Relaxed structures: P42/mnm RuO2(110) on I41/amd MoB(001)

1 cell of RuO2(110) on 2 of MoB(001), with [001] along [010]; the film is strained by +0.1% and −1.4% in the plane and +0.2% along its normal. The learned potential PET-MAD placed the film on the substrate, for up to three pairs of terminations. DFT then relaxed up to 6 Å on each side of the interface, with the rest of the substrate held and the rest of the film rigid, and the same atoms of each slab alone.

The interface (12 B, 12 Mo, 16 O and 8 Ru atoms), relaxed in r2SCAN+rVV10:
48
Lattice="3.115 0 0 0 6.2301 0 0 0 38.4" pbc="T T F"
B 1.558 0.004 7.179
B 1.558 3.119 7.179
Mo 3.115 1.559 7.509
Mo 3.115 4.674 7.509
Mo 1.557 0 9.409
Mo 1.557 3.115 9.409
B 3.113 1.557 10.041
B 3.113 4.672 10.041
B 1.556 1.558 11.113
B 1.556 4.673 11.113
Mo 3.114 0.002 11.812
Mo 3.114 3.117 11.812
Mo 1.556 1.554 13.599
Mo 1.556 4.681 13.594
B 3.114 0.003 14.318
B 3.114 3.128 14.302
B 3.114 1.575 15.327
B 3.114 4.685 15.332
Mo 1.556 3.149 16.036
Mo 1.556 6.229 16.032
Mo 3.113 1.587 17.721
Mo 3.115 4.63 18.028
B 1.556 3.06 18.319
B 1.556 6.225 18.347
O 1.559 0.637 19.567
O 0 4.933 20.152
Ru 1.558 3.663 20.443
Ru 0.001 0.619 20.85
O 0 2.496 20.774
O 1.558 0.528 21.997
O 1.558 3.782 22.532
Ru 0 3.735 23.778
Ru 1.558 0.611 23.904
O 0 1.831 23.853
O 0 5.635 23.887
O 1.558 3.742 25.077
O 1.558 0.626 25.781
Ru 0 0.626 26.999
O 0.002 2.543 27.013
Ru 1.559 3.743 27.029
O 0.001 4.94 27.015
O 1.557 0.626 28.212
O 1.56 3.742 28.97
Ru 1.562 0.627 30.085
O 0.005 1.81 30.226
O 0.003 5.676 30.224
Ru 3.114 3.742 30.259
O 1.554 3.744 31.356

The strained slab of P42/mnm RuO2(110) alone (16 O and 8 Ru atoms), relaxed in r2SCAN+rVV10:
24
Lattice="3.115 0 0 0 6.2301 0 0 0 25.6" pbc="T T F"
O 1.549 0.938 6.881
Ru 3.107 0.935 7.957
O 3.107 2.866 8.033
O 3.107 5.235 8.031
Ru 1.549 4.05 8.17
O 1.549 0.938 9.273
O 1.549 4.05 10.029
Ru 1.55 0.936 11.195
O 3.108 2.139 11.21
Ru 3.107 4.051 11.24
O 3.108 5.963 11.211
O 1.549 4.051 12.449
O 1.549 0.935 13.153
Ru 3.106 0.936 14.371
O 3.108 2.852 14.385
Ru 1.55 4.052 14.401
O 3.107 5.249 14.387
O 1.548 0.936 15.584
O 1.551 4.051 16.342
Ru 1.553 0.936 17.457
O 3.111 2.119 17.598
Ru 3.105 4.051 17.631
O 3.109 5.985 17.596
O 1.545 4.053 18.728
